Relaxed structures from a DFT study of these cases:
- a single Cu adatom on bare cubic TaN(100), distorted
- a 2-atom Cu cluster on bare cubic TaN(100), distorted
- a 3-atom Cu cluster on bare cubic TaN(100), distorted
- a 4-atom Cu cluster on bare cubic TaN(100), distorted
- a 5-atom Cu cluster on bare cubic TaN(100), distorted
- a 6-atom Cu cluster on bare cubic TaN(100), distorted

They can include metastable forms and reference structures, such as a clean host or a free molecule. Learned potentials proposed many of the starting structures, and made any amorphous part.

A slab (CuN48Ta48), relaxed in PBEsol with the first 32 atoms held:
97
Lattice="12.4087 0 0 0 12.4087 0 0 0 23.4" pbc="T T F"
N 0 0 2
N 3.102 0 2
N 6.204 0 2
N 9.307 0 2
Ta 1.551 1.551 2
Ta 4.653 1.551 2
Ta 7.755 1.551 2
Ta 10.858 1.551 2
N 0 3.102 2
N 3.102 3.102 2
N 6.204 3.102 2
N 9.307 3.102 2
Ta 1.551 4.653 2
Ta 4.653 4.653 2
Ta 7.755 4.653 2
Ta 10.858 4.653 2
N 0 6.204 2
N 3.102 6.204 2
N 6.204 6.204 2
N 9.307 6.204 2
Ta 1.551 7.755 2
Ta 4.653 7.755 2
Ta 7.755 7.755 2
Ta 10.858 7.755 2
N 0 9.306 2
N 3.102 9.306 2
N 6.204 9.306 2
N 9.307 9.306 2
Ta 1.551 10.858 2
Ta 4.653 10.858 2
Ta 7.755 10.858 2
Ta 10.858 10.858 2
N 4.641 1.382 4.112
N 10.845 1.374 4.117
N 1.568 1.723 4.123
N 7.772 1.721 4.115
Ta 3.261 3.108 4.132
Ta 9.466 3.1 4.135
N 1.561 4.478 4.119
N 7.771 4.479 4.12
N 4.643 4.829 4.12
N 10.842 4.827 4.119
Ta 2.943 6.199 4.132
Ta 9.147 6.205 4.134
N 4.636 7.583 4.122
N 10.841 7.585 4.115
N 1.565 7.925 4.113
N 7.767 7.931 4.118
Ta 3.263 9.319 4.126
Ta 9.464 9.311 4.138
N 1.553 10.683 4.11
N 7.762 10.683 4.12
N 4.651 11.031 4.112
N 10.852 11.031 4.12
Ta 2.942 12.395 4.127
Ta 9.149 12.403 4.138
Ta 6.091 3.104 4.204
Ta 12.292 3.1 4.207
Ta 0.113 6.203 4.205
Ta 6.321 6.205 4.205
Ta 6.08 9.313 4.222
Ta 12.298 9.318 4.219
Ta 0.125 12.402 4.223
Ta 6.315 12.396 4.22
Ta 1.459 1.521 6.207
Ta 7.684 1.53 6.203
Ta 4.745 1.615 6.199
Ta 10.931 1.576 6.205
Ta 4.733 4.621 6.204
Ta 10.936 4.619 6.207
Ta 1.472 4.686 6.204
Ta 7.678 4.688 6.207
Ta 1.462 7.694 6.201
Ta 7.682 7.731 6.205
Ta 4.745 7.781 6.206
Ta 10.93 7.777 6.203
Ta 10.936 10.815 6.211
Ta 7.675 10.9 6.212
N 3.108 0.088 6.3
N 3.099 9.222 6.301
Ta 4.698 10.807 6.29
Ta 1.503 10.908 6.289
N 3.113 3.114 6.387
N 9.319 3.101 6.394
N 3.092 6.191 6.387
N 9.295 6.205 6.394
N 9.32 9.308 6.398
N 9.293 12.407 6.399
N 6.165 0.009 6.589
N 0.023 3.103 6.622
N 6.252 3.116 6.626
N 6.183 6.203 6.622
N 12.363 6.192 6.625
N 0.038 9.298 6.588
N 6.242 9.309 6.611
N 12.369 12.407 6.612
Cu 3.092 10.909 8.409

A slab (CuN48Ta48), relaxed in PBEsol with the first 32 atoms held:
97
Lattice="12.4087 0 0 0 12.4087 0 0 0 23.4" pbc="T T F"
N 0 0 2
N 3.102 0 2
N 6.204 0 2
N 9.307 0 2
Ta 1.551 1.551 2
Ta 4.653 1.551 2
Ta 7.755 1.551 2
Ta 10.858 1.551 2
N 0 3.102 2
N 3.102 3.102 2
N 6.204 3.102 2
N 9.307 3.102 2
Ta 1.551 4.653 2
Ta 4.653 4.653 2
Ta 7.755 4.653 2
Ta 10.858 4.653 2
N 0 6.204 2
N 3.102 6.204 2
N 6.204 6.204 2
N 9.307 6.204 2
Ta 1.551 7.755 2
Ta 4.653 7.755 2
Ta 7.755 7.755 2
Ta 10.858 7.755 2
N 0 9.306 2
N 3.102 9.306 2
N 6.204 9.306 2
N 9.307 9.306 2
Ta 1.551 10.858 2
Ta 4.653 10.858 2
Ta 7.755 10.858 2
Ta 10.858 10.858 2
Ta 9.16 0.002 4.146
N 4.64 1.377 4.115
N 10.849 1.381 4.103
N 1.563 1.723 4.109
N 7.767 1.72 4.108
Ta 3.265 3.102 4.137
Ta 9.474 3.102 4.119
N 1.563 4.481 4.109
N 7.767 4.483 4.108
N 4.64 4.826 4.115
N 10.849 4.823 4.103
Ta 2.947 6.208 4.138
Ta 9.161 6.201 4.146
N 4.644 7.582 4.114
N 10.851 7.583 4.122
N 1.568 7.93 4.121
N 7.771 7.928 4.123
Ta 3.27 9.306 4.142
Ta 9.461 9.306 4.136
N 1.568 10.682 4.121
N 7.771 10.684 4.123
N 4.644 11.03 4.114
N 10.851 11.029 4.122
Ta 2.947 12.404 4.138
Ta 0.115 0.011 4.218
Ta 6.084 3.102 4.195
Ta 12.272 3.102 4.233
Ta 0.115 6.193 4.218
Ta 6.321 6.205 4.206
Ta 6.09 9.306 4.198
Ta 12.3 9.306 4.21
Ta 6.321 12.407 4.207
Ta 1.516 1.475 6.199
Ta 7.673 1.485 6.199
Ta 4.739 1.559 6.2
Ta 4.74 4.644 6.2
Ta 1.516 4.729 6.199
Ta 7.674 4.719 6.199
Ta 1.479 7.743 6.209
Ta 7.67 7.717 6.211
Ta 4.723 7.762 6.202
Ta 10.934 7.806 6.21
Ta 10.934 10.808 6.21
Ta 1.479 10.87 6.209
Ta 4.723 10.851 6.202
Ta 7.671 10.896 6.211
Ta 10.939 1.647 6.301
N 9.235 3.102 6.277
Ta 10.94 4.559 6.301
N 3.146 3.102 6.381
N 3.101 6.22 6.423
N 9.297 6.207 6.386
N 3.118 9.306 6.401
N 9.309 9.306 6.393
N 3.101 12.392 6.423
N 9.297 12.405 6.386
N 0.162 3.102 6.482
N 12.376 0.002 6.585
N 6.232 3.102 6.577
N 12.376 6.203 6.585
N 0.036 9.306 6.631
N 6.221 9.306 6.598
N 6.173 6.216 6.652
N 6.173 12.396 6.652
Cu 10.73 3.105 8.504

A slab (CuN48Ta48, net moment 0.8 μB), relaxed in r2SCAN+rVV10 with the first 32 atoms held:
97
Lattice="12.4087 0 0 0 12.4087 0 0 0 23.4" pbc="T T F"
N 0 0 2
N 3.102 0 2
N 6.204 0 2
N 9.307 0 2
Ta 1.551 1.551 2
Ta 4.653 1.551 2
Ta 7.755 1.551 2
Ta 10.858 1.551 2
N 0 3.102 2
N 3.102 3.102 2
N 6.204 3.102 2
N 9.307 3.102 2
Ta 1.551 4.653 2
Ta 4.653 4.653 2
Ta 7.755 4.653 2
Ta 10.858 4.653 2
N 0 6.204 2
N 3.102 6.204 2
N 6.204 6.204 2
N 9.307 6.204 2
Ta 1.551 7.755 2
Ta 4.653 7.755 2
Ta 7.755 7.755 2
Ta 10.858 7.755 2
N 0 9.306 2
N 3.102 9.306 2
N 6.204 9.306 2
N 9.307 9.306 2
Ta 1.551 10.858 2
Ta 4.653 10.858 2
Ta 7.755 10.858 2
Ta 10.858 10.858 2
N 4.628 1.363 4.12
N 1.603 1.743 4.109
N 7.768 1.722 4.131
Ta 3.318 3.105 4.148
Ta 9.449 3.116 4.114
N 1.596 4.468 4.112
N 10.851 4.832 4.141
N 4.598 4.851 4.102
Ta 2.878 6.213 4.15
Ta 9.161 6.202 4.115
N 4.595 7.576 4.119
N 7.769 7.928 4.14
N 1.581 7.959 4.099
Ta 3.313 9.331 4.141
Ta 9.448 9.326 4.121
N 1.569 10.675 4.101
N 10.863 11.038 4.137
N 4.637 11.059 4.108
Ta 2.894 12.405 4.139
Ta 9.163 12.398 4.12
Ta 0.152 0.007 4.208
N 10.839 1.388 4.158
Ta 6.059 3.109 4.205
Ta 12.322 3.105 4.235
N 7.761 4.487 4.165
Ta 0.14 6.212 4.203
Ta 6.285 6.204 4.232
N 10.839 7.598 4.157
Ta 6.051 9.31 4.211
N 7.75 10.687 4.168
Ta 12.316 9.321 4.268
Ta 6.299 12.396 4.274
Ta 7.652 1.446 6.225
Ta 4.747 1.538 6.216
Ta 1.428 1.622 6.217
Ta 10.981 1.652 6.245
Ta 10.978 4.535 6.239
Ta 1.44 4.591 6.221
Ta 4.766 4.711 6.216
Ta 7.622 7.644 6.238
Ta 4.767 7.674 6.223
Ta 1.443 7.779 6.209
Ta 10.955 7.848 6.24
Ta 10.971 10.751 6.238
N 3.07 0.087 6.284
Ta 7.633 4.761 6.251
N 3.124 9.215 6.284
Ta 1.474 10.832 6.303
Ta 4.717 10.863 6.303
Ta 7.643 10.948 6.251
N 3.135 3.116 6.377
N 9.316 3.1 6.357
N 3.066 6.189 6.371
N 9.294 6.208 6.357
N 9.308 9.309 6.368
N 9.302 12.405 6.365
N 12.378 0.003 6.568
N 6.254 3.109 6.57
N 12.359 6.194 6.568
N 6.229 9.297 6.574
N 6.147 0.007 6.759
N 0.042 9.294 6.791
N 0.024 3.108 6.894
N 6.176 6.195 6.902
Cu 3.099 10.876 8.437

A slab (CuN48Ta48), relaxed in RPBE with the first 32 atoms held:
97
Lattice="12.4087 0 0 0 12.4087 0 0 0 23.4" pbc="T T F"
N 0 0 2
N 3.102 0 2
N 6.204 0 2
N 9.307 0 2
Ta 1.551 1.551 2
Ta 4.653 1.551 2
Ta 7.755 1.551 2
Ta 10.858 1.551 2
N 0 3.102 2
N 3.102 3.102 2
N 6.204 3.102 2
N 9.307 3.102 2
Ta 1.551 4.653 2
Ta 4.653 4.653 2
Ta 7.755 4.653 2
Ta 10.858 4.653 2
N 0 6.204 2
N 3.102 6.204 2
N 6.204 6.204 2
N 9.307 6.204 2
Ta 1.551 7.755 2
Ta 4.653 7.755 2
Ta 7.755 7.755 2
Ta 10.858 7.755 2
N 0 9.306 2
N 3.102 9.306 2
N 6.204 9.306 2
N 9.307 9.306 2
Ta 1.551 10.858 2
Ta 4.653 10.858 2
Ta 7.755 10.858 2
Ta 10.858 10.858 2
N 1.553 10.685 4.149
N 4.652 11.029 4.149
N 4.638 1.375 4.152
N 10.848 1.395 4.185
N 1.591 1.71 4.159
N 7.766 1.701 4.181
Ta 3.284 3.1 4.196
Ta 9.433 3.103 4.169
N 1.586 4.481 4.153
N 7.763 4.497 4.187
N 4.618 4.824 4.153
N 10.85 4.809 4.187
Ta 2.92 6.206 4.196
Ta 9.18 6.203 4.169
N 4.614 7.595 4.159
N 10.848 7.605 4.182
N 1.566 7.931 4.151
N 7.765 7.911 4.185
Ta 3.273 9.327 4.189
Ta 9.431 9.316 4.178
N 7.753 10.698 4.181
N 10.861 11.016 4.181
Ta 2.932 12.388 4.189
Ta 9.182 12.398 4.178
Ta 6.085 3.103 4.257
Ta 12.332 3.103 4.265
Ta 0.119 6.202 4.257
Ta 6.28 6.203 4.266
Ta 6.074 9.309 4.274
Ta 12.32 9.319 4.307
Ta 0.13 12.405 4.275
Ta 6.293 12.395 4.306
Ta 4.747 1.535 6.301
Ta 7.666 1.472 6.321
Ta 1.44 1.636 6.313
Ta 10.974 1.643 6.328
Ta 1.45 4.596 6.313
Ta 10.969 4.553 6.33
Ta 4.754 4.71 6.313
Ta 7.644 4.753 6.33
Ta 4.763 7.67 6.313
Ta 7.638 7.664 6.327
Ta 1.456 7.769 6.301
Ta 10.945 7.833 6.321
Ta 10.959 10.776 6.329
Ta 7.653 10.938 6.329
N 3.075 0.085 6.386
N 3.129 9.221 6.384
Ta 1.507 10.838 6.408
Ta 4.698 10.877 6.409
N 3.138 3.116 6.485
N 9.304 3.102 6.458
N 3.066 6.189 6.485
N 9.309 6.204 6.458
N 9.297 9.307 6.47
N 9.315 12.407 6.469
N 12.394 0.007 6.685
N 6.242 3.11 6.693
N 12.37 6.195 6.694
N 6.219 9.299 6.685
N 6.173 0.011 6.891
N 0.031 9.295 6.886
N 0.013 3.11 7.022
N 6.192 6.196 7.022
Cu 3.109 10.859 8.669

A slab (Cu2N48Ta48), relaxed in PBEsol with the first 32 atoms held:
98
Lattice="12.4087 0 0 0 12.4087 0 0 0 23.4" pbc="T T F"
N 0 0 2
N 3.102 0 2
N 6.204 0 2
N 9.307 0 2
Ta 1.551 1.551 2
Ta 4.653 1.551 2
Ta 7.755 1.551 2
Ta 10.858 1.551 2
N 0 3.102 2
N 3.102 3.102 2
N 6.204 3.102 2
N 9.307 3.102 2
Ta 1.551 4.653 2
Ta 4.653 4.653 2
Ta 7.755 4.653 2
Ta 10.858 4.653 2
N 0 6.204 2
N 3.102 6.204 2
N 6.204 6.204 2
N 9.307 6.204 2
Ta 1.551 7.755 2
Ta 4.653 7.755 2
Ta 7.755 7.755 2
Ta 10.858 7.755 2
N 0 9.306 2
N 3.102 9.306 2
N 6.204 9.306 2
N 9.307 9.306 2
Ta 1.551 10.858 2
Ta 4.653 10.858 2
Ta 7.755 10.858 2
Ta 10.858 10.858 2
Ta 2.945 0 4.143
Ta 9.146 0 4.14
N 4.641 1.383 4.12
N 10.837 1.381 4.12
N 1.561 1.717 4.11
N 7.761 1.721 4.106
N 1.558 4.488 4.112
N 7.761 4.495 4.106
N 4.64 4.826 4.12
N 10.848 4.819 4.128
Ta 2.945 6.205 4.147
Ta 9.148 6.204 4.125
N 4.641 7.582 4.12
N 10.848 7.589 4.128
N 1.557 7.921 4.112
N 7.76 7.913 4.106
N 1.562 10.691 4.11
N 7.762 10.687 4.106
N 4.64 11.025 4.12
N 10.836 11.028 4.119
Ta 0.118 0 4.171
Ta 6.328 0 4.175
Ta 3.242 3.107 4.159
Ta 6.094 3.115 4.21
Ta 9.44 3.113 4.169
Ta 12.292 3.104 4.199
Ta 0.115 6.204 4.183
Ta 6.342 6.204 4.171
Ta 3.242 9.3 4.16
Ta 6.094 9.293 4.21
Ta 9.44 9.295 4.169
Ta 12.292 9.305 4.199
Ta 1.486 1.577 6.201
Ta 4.71 1.605 6.213
Ta 7.692 1.556 6.198
Ta 10.927 1.62 6.214
Ta 1.488 4.62 6.202
Ta 4.696 4.551 6.228
N 9.393 6.204 6.234
Ta 1.489 7.789 6.202
Ta 4.694 7.857 6.228
Ta 1.486 10.831 6.201
Ta 4.71 10.803 6.213
Ta 10.926 10.788 6.213
Ta 7.692 10.852 6.198
Ta 7.691 4.552 6.28
Ta 10.954 4.568 6.251
Ta 10.954 7.84 6.251
Ta 7.691 7.857 6.281
N 3.088 0 6.376
N 9.295 0 6.375
N 3.078 6.204 6.365
N 6.087 6.205 6.405
N 6.182 0 6.537
N 12.387 0 6.522
N 3.093 3.082 6.475
N 9.317 3.085 6.453
N 0.002 6.204 6.516
N 3.093 9.327 6.476
N 9.317 9.324 6.453
N 0.036 3.083 6.702
N 6.206 3.066 6.669
N 0.036 9.325 6.701
N 6.206 9.342 6.668
Cu 9.032 6.206 8.108
Cu 6.726 6.204 8.245

A slab (Cu2N48Ta48), relaxed in PBEsol with the first 32 atoms held:
98
Lattice="12.4087 0 0 0 12.4087 0 0 0 23.4" pbc="T T F"
N 0 0 2
N 3.102 0 2
N 6.204 0 2
N 9.307 0 2
Ta 1.551 1.551 2
Ta 4.653 1.551 2
Ta 7.755 1.551 2
Ta 10.858 1.551 2
N 0 3.102 2
N 3.102 3.102 2
N 6.204 3.102 2
N 9.307 3.102 2
Ta 1.551 4.653 2
Ta 4.653 4.653 2
Ta 7.755 4.653 2
Ta 10.858 4.653 2
N 0 6.204 2
N 3.102 6.204 2
N 6.204 6.204 2
N 9.307 6.204 2
Ta 1.551 7.755 2
Ta 4.653 7.755 2
Ta 7.755 7.755 2
Ta 10.858 7.755 2
N 0 9.306 2
N 3.102 9.306 2
N 6.204 9.306 2
N 9.307 9.306 2
Ta 1.551 10.858 2
Ta 4.653 10.858 2
Ta 7.755 10.858 2
Ta 10.858 10.858 2
Ta 2.965 0 4.141
Ta 9.137 0 4.14
N 4.647 1.38 4.122
N 10.838 1.382 4.114
N 1.553 1.718 4.116
N 7.768 1.726 4.112
N 1.556 4.487 4.142
N 7.76 4.486 4.115
N 4.639 4.814 4.115
N 10.845 4.832 4.112
Ta 2.942 6.205 4.095
Ta 9.139 6.204 4.144
N 4.639 7.594 4.115
N 10.845 7.576 4.112
N 1.556 7.922 4.142
N 7.76 7.923 4.115
N 1.552 10.69 4.116
N 7.769 10.682 4.113
N 4.647 11.028 4.122
N 10.837 11.027 4.114
Ta 0.11 0 4.193
Ta 6.334 0 4.177
Ta 3.236 3.104 4.151
Ta 6.087 3.106 4.215
Ta 9.457 3.108 4.153
Ta 12.292 3.112 4.203
Ta 0.126 6.204 4.215
Ta 6.314 6.204 4.183
Ta 3.236 9.304 4.15
Ta 6.087 9.302 4.215
Ta 9.458 9.3 4.154
Ta 12.291 9.296 4.203
Ta 1.484 1.502 6.206
Ta 4.727 1.6 6.211
Ta 7.699 1.573 6.203
Ta 10.924 1.57 6.206
Ta 7.71 4.593 6.212
Ta 10.904 4.621 6.203
N 3.13 6.204 6.194
Ta 7.71 7.815 6.212
Ta 10.904 7.787 6.203
Ta 4.727 10.809 6.211
Ta 7.699 10.835 6.203
Ta 10.924 10.839 6.206
Ta 1.484 10.907 6.206
Ta 4.708 4.525 6.274
Ta 1.44 4.712 6.286
Ta 1.44 7.696 6.285
Ta 4.709 7.883 6.273
N 3.11 0 6.4
N 9.293 0 6.386
N 3.09 3.084 6.395
N 9.277 6.204 6.381
N 3.09 9.325 6.395
N 6.2 0 6.545
N 9.331 3.082 6.461
N 6.285 6.204 6.482
N 9.331 9.326 6.46
N 12.375 0 6.614
N 0.025 3.099 6.601
N 12.31 6.204 6.584
N 0.025 9.309 6.601
N 6.24 3.071 6.668
N 6.24 9.338 6.668
Cu 3.068 6.204 8.117
Cu 5.41 6.204 8.27

A slab (Cu2N48Ta48), relaxed in PBEsol with the first 32 atoms held:
98
Lattice="12.4087 0 0 0 12.4087 0 0 0 23.4" pbc="T T F"
N 0 0 2
N 3.102 0 2
N 6.204 0 2
N 9.307 0 2
Ta 1.551 1.551 2
Ta 4.653 1.551 2
Ta 7.755 1.551 2
Ta 10.858 1.551 2
N 0 3.102 2
N 3.102 3.102 2
N 6.204 3.102 2
N 9.307 3.102 2
Ta 1.551 4.653 2
Ta 4.653 4.653 2
Ta 7.755 4.653 2
Ta 10.858 4.653 2
N 0 6.204 2
N 3.102 6.204 2
N 6.204 6.204 2
N 9.307 6.204 2
Ta 1.551 7.755 2
Ta 4.653 7.755 2
Ta 7.755 7.755 2
Ta 10.858 7.755 2
N 0 9.306 2
N 3.102 9.306 2
N 6.204 9.306 2
N 9.307 9.306 2
Ta 1.551 10.858 2
Ta 4.653 10.858 2
Ta 7.755 10.858 2
Ta 10.858 10.858 2
Ta 2.931 0 4.11
Ta 9.151 0 4.145
N 4.632 1.385 4.12
N 10.847 1.373 4.112
N 1.554 1.717 4.129
N 7.753 1.711 4.115
N 1.551 4.486 4.109
N 7.762 4.484 4.113
N 4.639 4.826 4.121
N 10.839 4.816 4.121
Ta 2.945 6.204 4.143
Ta 9.148 6.204 4.137
N 4.638 7.582 4.12
N 10.839 7.592 4.121
N 1.552 7.922 4.109
N 7.763 7.924 4.113
N 1.553 10.691 4.129
N 7.752 10.697 4.115
N 4.633 11.023 4.12
N 10.848 11.035 4.112
Ta 0.128 0 4.179
Ta 6.314 0 4.16
Ta 3.233 3.099 4.17
Ta 6.085 3.097 4.21
Ta 9.437 3.092 4.168
Ta 12.296 3.094 4.206
Ta 0.118 6.204 4.17
Ta 6.329 6.204 4.169
Ta 3.233 9.31 4.169
Ta 6.085 9.311 4.209
Ta 9.437 9.317 4.168
Ta 12.296 9.314 4.206
N 3.041 0 6.234
Ta 7.734 1.61 6.218
Ta 10.905 1.616 6.206
Ta 1.494 4.636 6.201
Ta 4.712 4.606 6.209
Ta 7.701 4.639 6.202
Ta 10.913 4.592 6.214
Ta 1.495 7.771 6.201
Ta 4.712 7.802 6.209
Ta 7.702 7.769 6.202
Ta 10.913 7.816 6.214
Ta 1.45 10.827 6.25
Ta 7.734 10.799 6.218
Ta 10.905 10.793 6.206
Ta 1.45 1.582 6.25
Ta 4.702 1.693 6.277
Ta 4.702 10.716 6.278
N 6.287 0 6.411
N 9.296 0 6.378
N 3.087 6.204 6.39
N 9.297 6.204 6.382
N 12.361 0 6.51
N 3.091 3.122 6.452
N 9.317 3.127 6.498
N 6.191 6.204 6.534
N 12.388 6.204 6.524
N 3.091 9.287 6.451
N 9.317 9.281 6.498
N 6.24 3.132 6.642
N 6.24 9.276 6.642
N 0.004 3.119 6.673
N 0.004 9.289 6.672
Cu 3.301 -0.001 8.121
Cu 5.613 12.407 8.238

A slab (Cu2N48Ta48), relaxed in PBEsol with the first 32 atoms held:
98
Lattice="12.4087 0 0 0 12.4087 0 0 0 23.4" pbc="T T F"
N 0 0 2
N 3.102 0 2
N 6.204 0 2
N 9.307 0 2
Ta 1.551 1.551 2
Ta 4.653 1.551 2
Ta 7.755 1.551 2
Ta 10.858 1.551 2
N 0 3.102 2
N 3.102 3.102 2
N 6.204 3.102 2
N 9.307 3.102 2
Ta 1.551 4.653 2
Ta 4.653 4.653 2
Ta 7.755 4.653 2
Ta 10.858 4.653 2
N 0 6.204 2
N 3.102 6.204 2
N 6.204 6.204 2
N 9.307 6.204 2
Ta 1.551 7.755 2
Ta 4.653 7.755 2
Ta 7.755 7.755 2
Ta 10.858 7.755 2
N 0 9.306 2
N 3.102 9.306 2
N 6.204 9.306 2
N 9.307 9.306 2
Ta 1.551 10.858 2
Ta 4.653 10.858 2
Ta 7.755 10.858 2
Ta 10.858 10.858 2
Ta 2.938 -0.001 4.138
N 4.638 1.372 4.114
N 10.847 1.39 4.134
N 1.567 1.723 4.116
N 7.771 1.721 4.145
Ta 3.27 3.098 4.136
Ta 9.452 3.106 4.131
N 1.569 4.482 4.116
N 7.757 4.481 4.118
N 4.638 4.824 4.114
N 10.856 4.824 4.119
Ta 2.935 6.208 4.136
Ta 9.162 6.199 4.132
N 4.639 7.583 4.115
N 10.844 7.585 4.147
N 1.568 7.934 4.115
N 7.769 7.916 4.133
Ta 3.268 9.307 4.137
Ta 9.464 9.311 4.111
N 1.563 10.68 4.113
N 7.768 10.69 4.13
N 4.643 11.034 4.113
N 10.847 11.026 4.131
Ta 9.152 12.404 4.115
Ta 6.326 0.006 4.223
Ta 6.09 3.091 4.207
Ta 12.3 3.102 4.212
Ta 0.115 6.215 4.207
Ta 6.316 6.205 4.213
Ta 6.094 9.31 4.207
Ta 12.288 9.299 4.222
Ta 0.113 12.404 4.208
Ta 1.479 1.56 6.205
Ta 4.705 1.561 6.202
Ta 10.957 1.655 6.24
Ta 10.942 4.597 6.206
Ta 1.482 4.654 6.204
Ta 4.724 4.655 6.203
Ta 7.674 4.707 6.205
Ta 1.501 7.744 6.204
Ta 4.728 7.747 6.204
Ta 7.661 7.653 6.241
Ta 1.499 10.864 6.198
Ta 4.709 10.851 6.197
N 9.334 0.087 6.261
Ta 7.644 1.493 6.259
Ta 10.97 7.816 6.265
N 9.276 9.226 6.252
Ta 11.006 10.783 6.286
Ta 7.609 10.926 6.284
N 3.073 0.004 6.409
N 3.119 3.107 6.405
N 9.307 3.114 6.376
N 3.087 6.2 6.406
N 9.308 6.191 6.373
N 3.134 9.302 6.406
N 12.396 0.011 6.547
N 6.218 9.295 6.548
N 6.115 0.014 6.63
N 6.214 3.104 6.585
N 12.399 6.203 6.586
N 0.095 9.293 6.63
N 0.056 3.124 6.67
N 6.153 6.183 6.669
Cu 9.357 9.671 8.131
Cu 9.269 11.994 8.13

A slab (Cu2N48Ta48), relaxed in PBEsol with the first 32 atoms held:
98
Lattice="12.4087 0 0 0 12.4087 0 0 0 23.4" pbc="T T F"
N 0 0 2
N 3.102 0 2
N 6.204 0 2
N 9.307 0 2
Ta 1.551 1.551 2
Ta 4.653 1.551 2
Ta 7.755 1.551 2
Ta 10.858 1.551 2
N 0 3.102 2
N 3.102 3.102 2
N 6.204 3.102 2
N 9.307 3.102 2
Ta 1.551 4.653 2
Ta 4.653 4.653 2
Ta 7.755 4.653 2
Ta 10.858 4.653 2
N 0 6.204 2
N 3.102 6.204 2
N 6.204 6.204 2
N 9.307 6.204 2
Ta 1.551 7.755 2
Ta 4.653 7.755 2
Ta 7.755 7.755 2
Ta 10.858 7.755 2
N 0 9.306 2
N 3.102 9.306 2
N 6.204 9.306 2
N 9.307 9.306 2
Ta 1.551 10.858 2
Ta 4.653 10.858 2
Ta 7.755 10.858 2
Ta 10.858 10.858 2
Ta 2.952 -0.001 4.139
Ta 9.155 0.001 4.142
N 4.641 1.38 4.11
N 10.842 1.381 4.128
N 1.568 1.73 4.118
N 7.776 1.721 4.133
Ta 3.264 3.103 4.139
Ta 9.48 3.102 4.123
N 1.567 4.476 4.118
N 7.777 4.479 4.134
N 4.642 4.824 4.111
N 10.839 4.821 4.127
Ta 2.952 6.205 4.141
Ta 9.152 6.199 4.141
N 4.641 7.585 4.111
N 10.843 7.584 4.106
N 1.564 7.928 4.122
N 7.776 7.933 4.124
Ta 3.262 9.305 4.14
Ta 9.474 9.308 4.138
N 1.565 10.684 4.124
N 7.774 10.68 4.122
N 4.64 11.026 4.111
N 10.847 11.03 4.106
Ta 0.106 0.006 4.204
Ta 6.318 -0.001 4.204
Ta 6.095 3.102 4.195
Ta 12.277 3.102 4.194
Ta 0.103 6.199 4.202
Ta 6.319 6.205 4.204
Ta 6.09 9.305 4.198
Ta 12.29 9.306 4.196
Ta 7.638 1.449 6.242
Ta 1.477 1.479 6.208
Ta 4.721 1.54 6.196
Ta 10.978 1.498 6.239
N 9.281 3.083 6.225
Ta 1.477 4.728 6.209
Ta 4.722 4.664 6.198
Ta 10.985 4.713 6.248
Ta 7.637 4.757 6.247
Ta 1.468 7.689 6.214
Ta 7.664 7.698 6.213
Ta 4.72 7.753 6.199
Ta 10.927 7.751 6.197
Ta 1.468 10.921 6.214
Ta 4.72 10.86 6.199
Ta 7.666 10.918 6.212
Ta 10.927 10.861 6.196
N 3.119 3.103 6.365
N 3.095 6.212 6.43
N 9.294 6.222 6.392
N 3.11 9.306 6.37
N 9.324 9.306 6.369
N 3.094 12.401 6.428
N 9.294 12.398 6.404
N 0.057 3.102 6.51
N 6.221 3.102 6.531
N 0.028 9.307 6.562
N 6.224 9.307 6.569
N 6.149 6.225 6.686
N 12.396 6.227 6.708
N 6.148 12.388 6.684
N 12.395 12.389 6.699
Cu 9.442 3.197 8.059
Cu 9.825 3.566 10.192

A slab (Cu2N48Ta48, net moment 0.4 μB), relaxed in r2SCAN+rVV10 with the first 32 atoms held:
98
Lattice="12.4087 0 0 0 12.4087 0 0 0 23.4" pbc="T T F"
N 0 0 2
N 3.102 0 2
N 6.204 0 2
N 9.307 0 2
Ta 1.551 1.551 2
Ta 4.653 1.551 2
Ta 7.755 1.551 2
Ta 10.858 1.551 2
N 0 3.102 2
N 3.102 3.102 2
N 6.204 3.102 2
N 9.307 3.102 2
Ta 1.551 4.653 2
Ta 4.653 4.653 2
Ta 7.755 4.653 2
Ta 10.858 4.653 2
N 0 6.204 2
N 3.102 6.204 2
N 6.204 6.204 2
N 9.307 6.204 2
Ta 1.551 7.755 2
Ta 4.653 7.755 2
Ta 7.755 7.755 2
Ta 10.858 7.755 2
N 0 9.306 2
N 3.102 9.306 2
N 6.204 9.306 2
N 9.307 9.306 2
Ta 1.551 10.858 2
Ta 4.653 10.858 2
Ta 7.755 10.858 2
Ta 10.858 10.858 2
Ta 2.9 0.004 4.138
Ta 9.151 0.008 4.108
N 4.628 1.358 4.134
N 1.585 1.744 4.107
Ta 3.312 3.1 4.142
Ta 9.457 3.112 4.118
N 1.593 4.474 4.126
N 7.758 4.485 4.143
N 4.609 4.845 4.105
N 10.852 4.837 4.137
Ta 2.892 6.22 4.14
Ta 9.154 6.208 4.119
N 4.613 7.578 4.131
N 7.762 7.927 4.146
N 1.574 7.965 4.106
Ta 3.305 9.32 4.137
Ta 9.465 9.31 4.108
N 1.572 10.669 4.136
N 7.766 10.696 4.134
N 10.842 11.036 4.147
N 4.634 11.062 4.108
Ta 0.126 0 4.22
N 10.851 1.396 4.157
N 7.772 1.737 4.169
Ta 6.075 3.097 4.215
Ta 12.311 3.111 4.244
Ta 0.126 6.22 4.219
Ta 6.298 6.209 4.241
N 10.838 7.586 4.181
Ta 6.076 9.313 4.217
Ta 6.326 0.016 4.266
Ta 12.284 9.307 4.269
Ta 4.711 1.54 6.221
Ta 1.446 1.595 6.211
Ta 1.456 4.607 6.225
Ta 10.974 4.561 6.234
Ta 4.754 4.696 6.213
Ta 7.64 4.742 6.237
Ta 1.487 7.743 6.203
Ta 4.753 7.695 6.227
N 9.252 9.232 6.244
Ta 1.481 10.856 6.217
Ta 4.73 10.853 6.2
N 9.348 0.085 6.254
Ta 7.623 1.44 6.296
Ta 10.976 1.682 6.269
Ta 7.627 7.619 6.267
Ta 10.978 7.864 6.302
Ta 11.014 10.759 6.314
Ta 7.603 10.952 6.307
N 3.058 0.007 6.394
N 3.125 3.109 6.392
N 9.313 3.122 6.352
N 3.077 6.196 6.397
N 9.296 6.189 6.351
N 3.146 9.299 6.385
N 12.383 0.01 6.564
N 6.225 3.095 6.585
N 12.381 6.209 6.59
N 6.226 9.292 6.558
N 6.084 0.007 6.73
N 0.127 9.291 6.716
N 0.054 3.12 6.838
N 6.153 6.181 6.854
Cu 9.38 9.682 8.148
Cu 9.248 12.002 8.15
